Relaxed point defects in SnN2 (Pa-3)

Each is one defect in a periodic cell, named by the atoms that it adds and removes. Nearby atoms may have rearranged, and its site needn't be the most stable one. Unless it was free, the lattice is the bulk crystal's, which may come from another functional.

One interstitial N atom (N65Sn32, charge -1), loosely relaxed in r2SCAN:
97
Lattice="10.1736 0 0 0 10.1736 0 0 0 10.1736" pbc="T T T"
Sn 5.086 0.006 0.024
Sn 0.035 0.054 0.028
Sn 5.089 5.092 0.007
Sn 2.547 7.632 0.018
Sn 7.641 7.643 0.009
N 9.638 2.145 0.322
N 4.642 2.135 0.432
N 2.988 4.668 0.403
N 8.045 4.667 0.429
N 4.668 7.205 0.441
N 9.751 7.215 0.432
N 2.973 9.745 0.443
N 8.078 9.75 0.432
N 1.643 2.227 1.64
N 7.205 2.099 2.107
N 0.386 4.702 2.132
N 5.524 4.655 2.119
N 2.128 7.172 2.129
N 7.221 7.202 2.122
N 0.453 9.748 2.14
N 5.573 9.702 2.134
N 2.725 1.94 2.404
Sn 10.053 2.585 2.511
Sn 2.53 5.023 2.53
Sn 7.617 5.102 2.543
Sn 0.013 7.64 2.548
Sn 5.128 2.506 2.56
Sn 5.114 7.601 2.556
Sn 2.6 10.089 2.619
Sn 7.657 10.156 2.555
N 4.741 0.358 3.022
N 9.756 0.419 2.991
N 8.019 2.98 2.976
N 4.665 5.507 2.973
N 9.719 5.561 2.982
N 2.995 8.009 2.991
N 8.071 8.054 2.984
N 3.167 3.039 3.201
N 0.433 2.953 4.638
N 2.13 0.391 4.722
N 7.231 0.412 4.675
N 5.562 2.946 4.702
N 2.126 5.503 4.665
N 7.203 5.509 4.664
N 5.533 8.035 4.675
N 0.447 8.05 4.668
Sn 2.552 2.528 5.143
Sn 7.635 2.53 5.105
Sn 0.006 5.083 5.083
Sn 5.088 5.059 5.088
Sn 2.558 7.602 5.109
Sn 7.648 7.618 5.096
Sn 0.021 10.163 5.097
Sn 5.123 10.151 5.114
N 4.69 2.092 5.543
N 9.744 2.11 5.508
N 8.067 4.652 5.513
N 4.676 7.179 5.53
N 9.761 7.199 5.527
N 8.085 9.73 5.532
N 2.977 4.675 5.554
N 2.996 9.706 5.559
N 2.108 2.099 7.202
N 7.195 2.102 7.198
N 0.43 4.673 7.193
N 5.516 4.652 7.208
N 2.12 7.199 7.219
N 7.211 7.2 7.21
N 0.434 9.739 7.209
N 5.533 9.732 7.225
Sn 5.1 2.529 7.627
Sn 10.142 2.552 7.603
Sn 2.541 5.107 7.632
Sn 7.631 5.088 7.627
Sn 0.007 7.636 7.645
Sn 5.097 7.618 7.646
Sn 2.558 10.141 7.638
Sn 7.646 10.167 7.65
N 2.973 2.979 8.019
N 8.037 2.978 8.035
N 9.744 5.527 8.049
N 4.671 0.417 8.072
N 9.757 0.427 8.063
N 4.662 5.509 8.064
N 2.987 8.041 8.077
N 8.064 8.054 8.068
N 0.324 3.006 9.647
N 2.142 0.395 9.704
N 5.506 2.973 9.733
N 2.117 5.533 9.743
N 7.197 5.532 9.747
N 7.195 0.418 9.756
N 0.434 8.078 9.756
N 5.521 8.061 9.757
Sn 2.51 2.572 10.046
Sn 7.597 2.55 10.14
Sn 10.163 5.09 10.172

One interstitial N atom (N65Sn32, charge -3), loosely relaxed in r2SCAN:
97
Lattice="10.1736 0 0 0 10.1736 0 0 0 10.1736" pbc="T T T"
Sn 0.033 0.036 0.03
Sn 5.055 5.098 0
Sn 7.627 7.641 0.002
Sn 2.441 2.437 0.12
N 9.502 2.282 0.284
N 3.049 9.67 0.298
N 4.645 2.114 0.444
N 2.952 4.646 0.428
N 8.011 4.706 0.414
N 4.662 7.202 0.413
N 9.732 7.186 0.418
N 8.059 9.756 0.413
N 1.177 1.185 1.183
N 7.202 2.111 2.115
N 0.446 4.648 2.108
N 5.527 4.691 2.107
N 2.118 7.204 2.108
N 7.17 7.183 2.112
N 5.519 9.758 2.106
N 0.288 9.508 2.278
Sn 2.436 0.125 2.442
Sn 0.119 2.447 2.432
N 2.43 2.429 2.424
Sn 2.566 5.127 2.549
Sn 7.626 5.063 2.526
Sn 5.069 7.659 2.527
Sn 7.627 10.159 2.54
Sn 5.122 2.553 2.564
Sn 10.136 7.545 2.586
N 2.955 8.099 2.947
N 9.668 0.3 3.048
N 4.646 0.433 2.95
N 8.094 2.951 2.954
N 9.742 5.471 2.974
N 4.704 5.575 2.964
N 8.012 8.027 2.983
N 3.251 3.256 3.251
N 2.109 0.449 4.646
N 0.432 2.954 4.641
N 7.2 5.505 4.649
N 7.196 0.416 4.662
N 5.574 2.967 4.702
N 2.108 5.531 4.688
N 0.415 8.013 4.7
N 5.511 8.06 4.65
Sn 5.094 0.004 5.054
Sn 7.656 2.532 5.069
Sn 2.552 2.568 5.121
Sn 0 5.059 5.092
Sn 5.075 5.076 5.072
Sn 2.528 7.63 5.058
Sn 7.618 7.622 5.082
Sn 10.167 10.146 5.087
N 4.688 2.111 5.526
N 9.755 2.111 5.517
N 8.058 4.654 5.506
N 4.65 7.203 5.501
N 2.977 9.745 5.467
N 8.045 9.73 5.523
N 2.968 4.709 5.571
N 9.728 7.168 5.552
N 2.111 2.12 7.2
N 7.181 2.114 7.169
N 0.414 4.664 7.194
N 5.502 4.653 7.198
N 2.113 7.173 7.179
N 7.198 7.199 7.196
N 0.419 9.736 7.182
N 5.553 9.731 7.164
Sn 2.588 10.139 7.54
Sn 7.638 0.006 7.627
Sn 5.059 2.531 7.624
Sn 10.156 2.545 7.627
Sn 7.621 5.087 7.615
Sn 0.002 7.629 7.637
Sn 5.084 7.621 7.618
Sn 2.528 5.073 7.656
N 4.702 0.419 8.009
N 8.021 2.987 8.012
N 9.73 5.526 8.042
N 2.985 8.017 8.021
N 9.753 0.419 8.057
N 2.946 2.961 8.094
N 4.653 5.512 8.056
N 8.052 8.057 8.052
N 2.275 0.288 9.503
N 7.182 0.422 9.733
N 5.469 2.979 9.74
N 0.298 3.052 9.667
N 7.165 5.557 9.727
N 5.524 8.047 9.727
N 2.107 5.523 9.755
N 0.416 8.06 9.752
Sn 7.541 2.591 10.135
Sn 5.086 10.169 10.142
Sn 10.144 5.089 10.164
Sn 2.541 7.631 10.155

One interstitial N atom (N65Sn32, charge -2, atomic moments summing to 0.7 μB), relaxed in r2SCAN:
97
Lattice="10.1736 0 0 0 10.1736 0 0 0 10.1736" pbc="T T T"
Sn 2.508 2.519 0.007
Sn 0.113 0.112 0.104
N 2.942 4.684 0.347
N 3.001 9.691 0.343
N 4.646 2.107 0.435
N 9.621 2.185 0.35
N 8.008 4.67 0.39
N 4.639 7.183 0.402
N 9.726 7.208 0.395
N 8.076 9.75 0.412
N 1.597 1.536 1.534
N 0.342 4.743 2.031
N 7.239 2.101 2.106
N 5.483 4.642 2.086
N 7.171 7.175 2.092
N 2.08 7.286 2.068
N 5.542 9.693 2.09
N 0.347 9.623 2.176
Sn 2.492 5.271 2.428
Sn 2.542 0.052 2.528
Sn 0.122 2.578 2.517
Sn 7.6 5.062 2.512
Sn 5.078 7.615 2.52
Sn 10.106 7.613 2.536
Sn 7.647 10.15 2.523
Sn 5.178 2.494 2.553
N 2.305 3.347 2.83
N 4.694 0.369 2.938
N 4.639 5.504 2.95
N 9.677 5.533 2.942
N 2.957 8.094 2.943
N 9.709 0.381 2.99
N 8.093 2.961 2.962
N 8.006 8.029 2.965
N 3.29 2.626 3.312
N 7.197 0.401 4.648
N 2.095 5.53 4.647
N 7.174 5.489 4.639
N 5.502 8.026 4.64
N 2.08 0.379 4.677
N 0.417 2.917 4.682
N 5.574 2.934 4.714
N 0.402 8.019 4.652
Sn 7.647 2.518 5.083
Sn 5.055 5.036 5.054
Sn 10.167 5.058 5.055
Sn 2.52 7.612 5.063
Sn 7.611 7.6 5.069
Sn 5.095 10.15 5.067
Sn 10.148 10.136 5.073
Sn 2.532 2.479 5.195
N 9.726 2.083 5.541
N 2.937 4.65 5.493
N 8.049 4.645 5.492
N 4.643 7.167 5.49
N 9.724 7.17 5.515
N 2.968 9.699 5.497
N 8.041 9.711 5.509
N 4.716 2.073 5.569
N 2.101 2.086 7.236
N 7.196 2.096 7.195
N 0.402 4.646 7.171
N 5.492 4.635 7.177
N 2.098 7.177 7.162
N 7.189 7.184 7.181
N 0.412 9.734 7.186
N 5.533 9.715 7.183
Sn 5.091 2.51 7.634
Sn 10.142 2.524 7.634
Sn 2.518 5.075 7.597
Sn 7.607 5.073 7.6
Sn 5.08 7.604 7.602
Sn 10.161 7.635 7.626
Sn 2.553 10.118 7.583
Sn 7.646 10.162 7.635
N 4.669 0.394 8.03
N 8.034 2.973 8.036
N 4.639 5.498 8.025
N 9.721 5.511 8.018
N 2.974 8.017 8.006
N 8.041 8.04 8.038
N 9.753 0.412 8.073
N 2.961 2.956 8.071
N 2.182 0.334 9.587
N 7.188 0.416 9.739
N 0.363 3.004 9.691
N 5.494 2.96 9.736
N 2.084 5.538 9.671
N 7.157 5.53 9.711
N 5.503 8.034 9.718
N 0.406 8.089 9.733
Sn 7.598 2.55 10.143
Sn 5.054 5.079 10.14
Sn 10.123 5.098 10.127
Sn 2.52 7.646 10.109
Sn 5.079 10.15 10.15
Sn 7.624 7.644 10.157

Sn in place of one N atom (N63Sn33, charge +1, atomic moments summing to 1.6 μB), loosely relaxed in r2SCAN:
96
Lattice="10.1736 0 0 0 10.1736 0 0 0 10.1736" pbc="T T T"
N 4.68 2.12 0.397
N 9.697 2.121 0.354
N 2.98 4.679 0.393
N 8.044 4.652 0.427
N 4.657 7.206 0.42
N 9.736 7.194 0.424
N 2.976 9.689 0.359
N 8.051 9.746 0.418
Sn 2.077 2.083 2.089
N 7.167 2.095 2.091
N 0.397 4.681 2.122
N 5.517 4.672 2.098
N 2.093 7.166 2.094
N 7.206 7.204 2.094
N 0.355 9.699 2.119
N 5.515 9.726 2.109
Sn 7.593 5.127 2.53
Sn 5.13 7.604 2.527
Sn 10.13 7.606 2.544
Sn 7.604 10.134 2.538
Sn 5.133 2.556 2.566
Sn 9.868 2.598 2.589
Sn 2.565 5.136 2.558
Sn 2.589 9.862 2.596
N 4.689 5.548 2.949
N 4.679 0.393 2.98
N 9.691 0.361 2.974
N 7.919 2.993 2.991
N 9.713 5.521 2.976
N 2.991 7.919 2.992
N 8.039 8.044 2.974
N 3.216 3.221 3.221
N 5.504 8.047 4.65
N 2.118 0.398 4.681
N 7.206 0.42 4.657
N 5.55 2.949 4.688
N 0.394 2.981 4.68
N 2.097 5.519 4.673
N 7.187 5.509 4.654
N 0.428 8.043 4.653
Sn 7.605 2.527 5.129
Sn 2.555 2.565 5.133
Sn 5.071 5.071 5.071
Sn 10.155 5.093 5.1
Sn 2.53 7.593 5.127
Sn 7.619 7.619 5.089
Sn 5.1 10.156 5.094
Sn 10.167 10.155 5.084
N 4.672 2.099 5.518
N 9.724 2.109 5.516
N 8.047 4.65 5.503
N 2.952 4.689 5.548
N 4.653 7.188 5.509
N 9.738 7.199 5.517
N 2.977 9.713 5.517
N 8.057 9.731 5.511
N 2.096 2.091 7.164
N 7.205 2.094 7.204
N 0.42 4.657 7.206
N 5.509 4.653 7.187
N 2.095 7.204 7.203
N 7.198 7.196 7.196
N 0.422 9.736 7.193
N 5.515 9.74 7.199
Sn 5.127 2.531 7.594
Sn 10.134 2.539 7.603
Sn 2.528 5.131 7.602
Sn 7.619 5.09 7.619
Sn 5.089 7.619 7.619
Sn 10.155 7.629 7.633
Sn 2.543 10.129 7.605
Sn 7.632 10.153 7.627
N 2.992 2.993 7.914
N 4.653 0.428 8.044
N 9.745 0.42 8.047
N 8.043 2.974 8.039
N 4.65 5.504 8.046
N 2.972 8.041 8.044
N 9.732 5.513 8.056
N 8.051 8.052 8.051
N 2.12 0.356 9.698
N 7.194 0.423 9.736
N 0.36 2.974 9.688
N 5.521 2.975 9.712
N 2.109 5.514 9.727
N 7.198 5.516 9.74
N 0.42 8.048 9.747
N 5.514 8.054 9.731
Sn 2.599 2.588 9.854
Sn 7.605 2.544 10.129
Sn 2.539 7.605 10.133
Sn 5.094 5.098 10.154
Sn 10.153 5.085 10.167
Sn 7.629 7.631 10.154
Sn 5.085 10.166 10.154
Sn 10.168 10.167 10.165

Sn in place of one N atom (N63Sn33, charge +3), loosely relaxed in r2SCAN:
96
Lattice="10.1736 0 0 0 10.1736 0 0 0 10.1736" pbc="T T T"
Sn 10.155 5.099 0
N 4.668 2.121 0.424
N 9.732 2.134 0.384
N 2.962 4.664 0.417
N 8.05 4.657 0.439
N 4.655 7.221 0.431
N 9.75 7.209 0.439
N 2.97 9.724 0.388
N 8.055 9.758 0.433
Sn 2.106 2.109 2.103
N 7.168 2.1 2.095
N 0.423 4.672 2.129
N 5.518 4.684 2.105
N 2.096 7.169 2.096
N 7.223 7.225 2.102
N 0.388 9.736 2.132
N 5.502 9.743 2.112
Sn 7.596 5.141 2.541
Sn 5.143 7.611 2.54
Sn 7.607 10.143 2.546
Sn 5.149 2.575 2.58
Sn 9.828 2.615 2.597
Sn 2.579 5.152 2.582
Sn 10.143 7.602 2.559
Sn 2.601 9.834 2.606
N 4.666 0.414 2.965
N 9.733 0.389 2.965
N 7.899 3.002 2.999
N 9.731 5.496 2.979
N 4.696 5.552 2.959
N 2.999 7.902 2.998
N 8.059 8.057 2.98
N 3.228 3.227 3.229
N 2.123 0.427 4.672
N 7.22 0.431 4.654
N 0.414 2.969 4.664
N 5.554 2.959 4.696
N 2.104 5.523 4.684
N 7.201 5.517 4.662
N 0.439 8.053 4.656
N 5.512 8.06 4.657
Sn 7.613 2.54 5.144
Sn 5.084 5.085 5.086
Sn 10.167 5.101 5.11
Sn 2.541 7.596 5.137
Sn 7.629 7.629 5.103
Sn 5.11 10.165 5.099
Sn 10.172 10.157 5.098
Sn 2.576 2.583 5.151
N 4.684 2.105 5.52
N 9.742 2.111 5.501
N 8.059 4.658 5.511
N 4.662 7.201 5.516
N 9.749 7.209 5.518
N 2.981 9.733 5.489
N 8.065 9.743 5.513
N 2.962 4.696 5.553
N 2.1 2.094 7.169
N 7.223 2.102 7.222
N 0.431 4.655 7.22
N 5.517 4.661 7.202
N 2.1 7.219 7.219
N 7.207 7.206 7.206
N 5.518 9.749 7.205
N 0.438 9.75 7.206
Sn 5.141 2.54 7.597
Sn 10.142 2.545 7.604
Sn 2.541 5.143 7.607
Sn 7.628 5.103 7.629
Sn 5.102 7.628 7.626
Sn 10.159 7.632 7.636
Sn 2.559 10.14 7.602
Sn 7.637 10.157 7.631
N 3.001 2.999 7.899
N 4.659 0.437 8.051
N 9.758 0.431 8.052
N 8.056 2.98 8.059
N 4.656 5.51 8.059
N 9.743 5.514 8.064
N 2.975 8.058 8.054
N 8.061 8.061 8.061
N 2.135 0.385 9.733
N 0.388 2.968 9.726
N 5.491 2.976 9.73
N 2.115 5.496 9.746
N 5.515 8.061 9.741
N 7.209 0.437 9.75
Sn 2.611 2.589 9.826
N 7.206 5.519 9.751
N 0.433 8.056 9.759
Sn 7.601 2.559 10.14
Sn 2.546 7.608 10.141
Sn 5.101 5.107 10.164
Sn 7.633 7.636 10.157
Sn 5.099 10.169 10.156
Sn 10.167 10.168 10.165

Sn in place of one N atom (N63Sn33, charge -1), loosely relaxed in r2SCAN:
96
Lattice="10.1736 0 0 0 10.1736 0 0 0 10.1736" pbc="T T T"
Sn 0.01 0.01 0.009
Sn 10.168 5.084 0.009
N 9.677 2.12 0.332
N 3 9.662 0.34
N 4.715 2.138 0.384
N 3.018 4.72 0.388
N 8.054 4.665 0.434
N 4.679 7.213 0.425
N 9.739 7.194 0.419
N 8.06 9.749 0.421
Sn 2.093 2.085 2.076
N 7.171 2.106 2.105
N 0.385 4.715 2.135
N 5.528 4.677 2.109
N 2.107 7.173 2.106
N 7.208 7.203 2.104
N 0.333 9.681 2.119
N 5.545 9.725 2.123
Sn 2.561 5.123 2.546
Sn 7.605 5.129 2.537
Sn 5.136 7.614 2.532
Sn 10.134 7.626 2.545
Sn 5.12 2.548 2.56
Sn 9.903 2.604 2.6
Sn 2.603 9.909 2.605
Sn 7.617 10.141 2.551
N 9.664 0.343 2.999
N 4.72 0.388 3.013
N 7.943 2.998 3
N 4.695 5.559 2.957
N 9.711 5.567 2.991
N 2.999 7.947 2.997
N 8.036 8.049 2.985
N 3.24 3.246 3.245
N 2.136 0.384 4.718
N 7.211 0.426 4.68
N 0.39 3.013 4.718
N 5.56 2.957 4.693
N 2.108 5.53 4.679
N 7.188 5.516 4.662
N 5.515 8.049 4.66
N 0.437 8.052 4.663
Sn 7.613 2.534 5.135
Sn 2.549 2.56 5.123
Sn 5.072 5.07 5.072
Sn 10.163 5.108 5.109
Sn 2.537 7.605 5.13
Sn 7.629 7.629 5.09
Sn 0.01 10.166 5.086
Sn 5.11 10.165 5.106
N 4.677 2.109 5.528
N 9.725 2.125 5.546
N 8.05 4.66 5.512
N 4.662 7.189 5.516
N 9.746 7.21 5.529
N 8.068 9.738 5.53
N 2.958 4.696 5.559
N 2.993 9.709 5.566
N 2.109 2.104 7.174
N 7.205 2.105 7.207
N 0.424 4.679 7.211
N 5.516 4.662 7.188
N 2.106 7.205 7.203
N 7.203 7.202 7.201
N 0.421 9.739 7.195
N 5.528 9.746 7.208
Sn 5.129 2.539 7.603
Sn 10.141 2.552 7.618
Sn 2.533 5.134 7.615
Sn 7.629 5.092 7.626
Sn 5.092 7.628 7.63
Sn 10.166 7.64 7.641
Sn 2.546 10.134 7.625
Sn 7.642 10.166 7.64
N 2.997 3 7.948
N 8.047 2.987 8.038
N 4.661 5.514 8.049
N 2.986 8.037 8.049
N 4.665 0.436 8.05
N 9.75 0.423 8.059
N 9.739 5.53 8.066
N 8.055 8.057 8.056
N 2.118 0.33 9.678
N 7.193 0.421 9.739
N 0.342 2.998 9.663
N 5.569 2.991 9.708
N 2.123 5.547 9.725
N 7.209 5.529 9.745
N 0.424 8.059 9.749
N 5.531 8.067 9.738
Sn 2.603 2.604 9.911
Sn 7.625 2.545 10.135
Sn 2.553 7.616 10.14
Sn 5.084 0.01 10.166
Sn 5.108 5.11 10.163
Sn 7.641 7.642 10.166

Sn in place of one N atom (N63Sn33, charge +2, atomic moments summing to 0.8 μB), loosely relaxed in r2SCAN:
96
Lattice="10.1736 0 0 0 10.1736 0 0 0 10.1736" pbc="T T T"
Sn 10.155 5.105 0.001
N 4.659 2.121 0.429
N 9.716 2.135 0.365
N 2.976 4.674 0.41
N 8.047 4.657 0.435
N 4.661 7.216 0.431
N 9.743 7.208 0.432
N 2.986 9.7 0.37
N 8.059 9.759 0.427
Sn 2.093 2.085 2.104
N 7.172 2.105 2.096
N 0.406 4.686 2.129
N 5.518 4.679 2.109
N 2.1 7.171 2.1
N 7.218 7.22 2.102
N 0.374 9.714 2.121
N 5.526 9.736 2.115
Sn 7.595 5.142 2.542
Sn 5.143 7.614 2.54
Sn 7.618 10.144 2.546
Sn 5.147 2.565 2.586
Sn 9.85 2.633 2.574
Sn 2.573 5.145 2.573
Sn 10.14 7.613 2.553
Sn 2.611 9.856 2.6
N 4.689 0.404 2.982
N 9.73 0.392 2.969
N 7.914 3.005 2.996
N 9.721 5.523 2.982
N 4.694 5.555 2.962
N 3.001 7.916 3
N 8.054 8.056 2.982
N 3.221 3.223 3.225
N 2.128 0.415 4.688
N 7.222 0.43 4.661
N 0.415 2.973 4.66
N 5.558 2.959 4.699
N 2.105 5.524 4.685
N 7.198 5.517 4.663
N 0.44 8.052 4.659
N 5.515 8.055 4.659
Sn 7.617 2.538 5.139
Sn 5.085 5.085 5.086
Sn 10.164 5.104 5.104
Sn 2.543 7.602 5.135
Sn 7.63 7.628 5.099
Sn 0.009 10.16 5.091
Sn 5.113 10.161 5.1
Sn 2.577 2.575 5.15
N 4.685 2.107 5.524
N 9.742 2.115 5.498
N 8.059 4.657 5.51
N 4.663 7.198 5.519
N 9.749 7.209 5.523
N 2.988 9.728 5.514
N 8.072 9.743 5.516
N 2.962 4.695 5.555
N 2.101 2.098 7.172
N 7.216 2.102 7.215
N 0.428 4.657 7.215
N 5.516 4.657 7.202
N 2.102 7.213 7.212
N 7.206 7.206 7.204
N 0.435 9.748 7.206
N 5.523 9.748 7.207
Sn 5.135 2.538 7.603
Sn 10.139 2.543 7.6
Sn 2.539 5.141 7.611
Sn 7.626 5.101 7.625
Sn 5.099 7.626 7.628
Sn 10.163 7.635 7.636
Sn 2.557 10.136 7.61
Sn 7.64 10.161 7.634
N 2.996 3 7.918
N 4.663 0.436 8.052
N 9.757 0.431 8.053
N 8.049 2.98 8.054
N 4.656 5.509 8.058
N 9.741 5.515 8.062
N 2.977 8.049 8.054
N 8.06 8.06 8.06
N 2.139 0.384 9.726
N 7.204 0.437 9.748
N 0.37 2.973 9.709
N 5.487 2.976 9.735
N 2.114 5.507 9.742
N 7.202 5.522 9.748
N 5.52 8.059 9.74
N 0.431 8.056 9.751
Sn 2.59 2.602 9.852
Sn 7.595 2.556 10.138
Sn 2.547 7.609 10.142
Sn 5.097 5.109 10.165
Sn 7.634 7.641 10.162
Sn 0 10.168 10.172
Sn 5.096 10.166 10.162

N in place of one Sn atom (N65Sn31, charge +1, atomic moments summing to 1.5 μB), loosely relaxed in r2SCAN:
96
Lattice="10.1736 0 0 0 10.1736 0 0 0 10.1736" pbc="T T T"
Sn 5.113 0 0.007
Sn 5.084 5.068 0.001
Sn 2.58 7.658 0.031
N 8.348 9.903 0.007
N 4.714 2.109 0.441
N 9.735 2.2 0.446
N 2.98 4.628 0.435
N 8.068 4.681 0.413
N 4.695 7.204 0.429
N 9.767 7.209 0.42
N 3.033 9.751 0.445
N 2.137 2.121 2.132
N 7.232 2.1 2.106
N 0.446 4.684 2.125
N 5.54 4.669 2.113
N 2.13 7.215 2.132
N 7.23 7.236 2.071
N 5.561 9.746 2.116
N 0.447 9.739 2.313
Sn 2.567 0.022 2.524
Sn 0.024 2.549 2.498
Sn 5.104 2.557 2.541
Sn 2.566 5.093 2.546
Sn 7.65 5.085 2.526
Sn 5.097 7.632 2.543
Sn 7.638 0.031 2.626
Sn 0.015 7.629 2.558
N 8.073 8.091 2.931
N 4.703 0.433 2.97
N 9.78 0.407 2.958
N 2.988 2.975 2.991
N 8.08 2.959 2.971
N 4.682 5.523 2.967
N 9.759 5.528 2.973
N 2.983 8.077 2.991
N 7.204 5.521 4.635
N 2.103 0.427 4.698
N 7.202 0.438 4.674
N 0.424 2.959 4.665
N 5.516 2.974 4.657
N 2.115 5.526 4.663
N 0.412 8.088 4.703
N 5.516 8.069 4.655
Sn 5.049 0.004 5.088
Sn 2.542 2.55 5.103
Sn 7.629 2.567 5.074
Sn 0.01 5.082 5.087
Sn 5.078 5.09 5.081
Sn 2.544 7.645 5.106
Sn 7.619 7.62 5.076
Sn 0.018 0.015 5.2
N 4.662 2.118 5.516
N 9.744 2.114 5.531
N 2.968 4.671 5.525
N 8.065 4.672 5.493
N 4.66 7.207 5.507
N 9.733 7.207 5.522
N 8.063 9.745 5.505
N 2.938 9.758 5.58
N 2.103 2.126 7.214
N 7.203 2.136 7.166
N 0.42 4.672 7.209
N 5.509 4.66 7.198
N 2.105 7.212 7.218
N 7.183 7.19 7.186
N 5.479 9.733 7.189
N 0.343 9.76 7.402
Sn 7.512 0.005 7.528
Sn 5.08 2.551 7.64
Sn 2.542 5.093 7.649
Sn 7.621 5.079 7.606
Sn 5.068 7.615 7.62
Sn 10.152 7.609 7.631
Sn 0.013 2.595 7.665
Sn 2.517 0.025 7.752
N 8.065 2.971 8.025
N 8.032 8.061 8.024
N 4.678 0.43 8.066
N 2.964 2.988 8.058
N 4.661 5.514 8.06
N 9.728 5.509 8.062
N 2.964 8.063 8.079
N 9.567 0.318 8.266
N 7.261 0.455 9.628
N 9.51 9.967 9.56
N 7.202 5.506 9.726
N 0.466 7.791 9.735
N 5.547 8.059 9.745
N 2.206 0.441 9.775
N 0.416 2.964 9.77
N 5.558 2.965 9.753
N 2.133 5.508 9.773
Sn 7.632 7.555 10.107
Sn 2.542 2.473 10.172
Sn 7.689 2.567 10.162
Sn 0.023 5.035 10.169

N in place of one Sn atom (N65Sn31, charge +3), loosely relaxed in r2SCAN:
96
Lattice="10.1736 0 0 0 10.1736 0 0 0 10.1736" pbc="T T T"
Sn 5.183 0.004 0.007
Sn 7.653 2.552 0.004
N 9.782 7.204 0.349
N 4.699 2.11 0.426
N 2.974 4.651 0.418
N 8.068 4.676 0.419
N 4.659 7.217 0.423
N 2.982 9.788 0.364
N 9.734 2.266 0.457
N 9.646 10.066 0.543
N 8.261 9.871 0.609
N 0.104 9.854 1.799
N 2.109 2.121 2.118
N 7.202 2.121 2.125
N 0.428 4.678 2.108
N 5.509 4.669 2.109
N 2.089 7.23 2.097
N 7.201 7.222 2.113
N 5.496 9.74 2.125
Sn 2.579 0.034 2.502
Sn 10.167 2.549 2.544
Sn 2.545 5.089 2.539
Sn 7.623 5.084 2.544
Sn 5.072 7.62 2.547
Sn 10.139 7.619 2.511
Sn 5.089 2.556 2.551
Sn 7.547 0.018 2.661
N 9.651 0.428 2.901
N 9.745 5.52 2.947
N 2.926 8.092 2.944
N 4.656 0.43 2.968
N 2.968 2.966 2.965
N 8.05 2.973 2.97
N 4.65 5.515 2.966
N 8.036 8.065 2.977
N 2.119 0.419 4.636
N 0.433 2.959 4.646
N 2.113 5.514 4.648
N 0.429 8.047 4.633
N 7.185 0.434 4.728
N 5.519 2.97 4.665
N 7.203 5.516 4.658
N 5.507 8.061 4.653
Sn 10.167 10.154 4.992
Sn 2.554 2.548 5.082
Sn 7.636 2.554 5.1
Sn 0.002 5.081 5.071
Sn 5.087 5.089 5.084
Sn 2.545 7.627 5.08
Sn 7.619 7.628 5.093
Sn 5.08 10.17 5.103
N 4.662 2.114 5.514
N 9.76 2.1 5.47
N 2.971 4.661 5.501
N 8.066 4.662 5.508
N 4.652 7.205 5.503
N 9.752 7.201 5.485
N 2.957 9.747 5.491
N 8.066 9.743 5.516
N 2.136 2.117 7.196
N 7.227 2.102 7.231
N 0.432 4.645 7.195
N 5.516 4.664 7.2
N 2.122 7.203 7.192
N 7.221 7.201 7.221
N 5.564 9.74 7.219
N 0.423 9.776 7.172
Sn 2.572 0.001 7.626
Sn 0.021 2.519 7.61
Sn 5.101 2.545 7.627
Sn 2.556 5.083 7.615
Sn 7.632 5.078 7.619
Sn 0.011 7.622 7.615
Sn 5.094 7.625 7.614
Sn 7.697 10.158 7.643
N 9.792 0.426 7.875
N 9.766 5.483 8.038
N 2.97 8.055 8.045
N 4.73 0.413 8.068
N 2.98 2.97 8.052
N 8.076 2.963 8.066
N 4.672 5.514 8.056
N 8.074 8.049 8.07
N 2.261 0.43 9.708
N 2.125 5.482 9.75
N 7.21 5.499 9.741
N 0.434 7.938 9.723
N 7.413 0.389 9.816
N 0.405 2.908 9.787
N 5.533 2.959 9.753
N 5.52 8.052 9.753
Sn 2.566 2.514 10.17
Sn 0.004 5.072 10.16
Sn 5.091 5.086 10.17
Sn 2.532 7.644 10.161
Sn 7.623 7.574 10.164
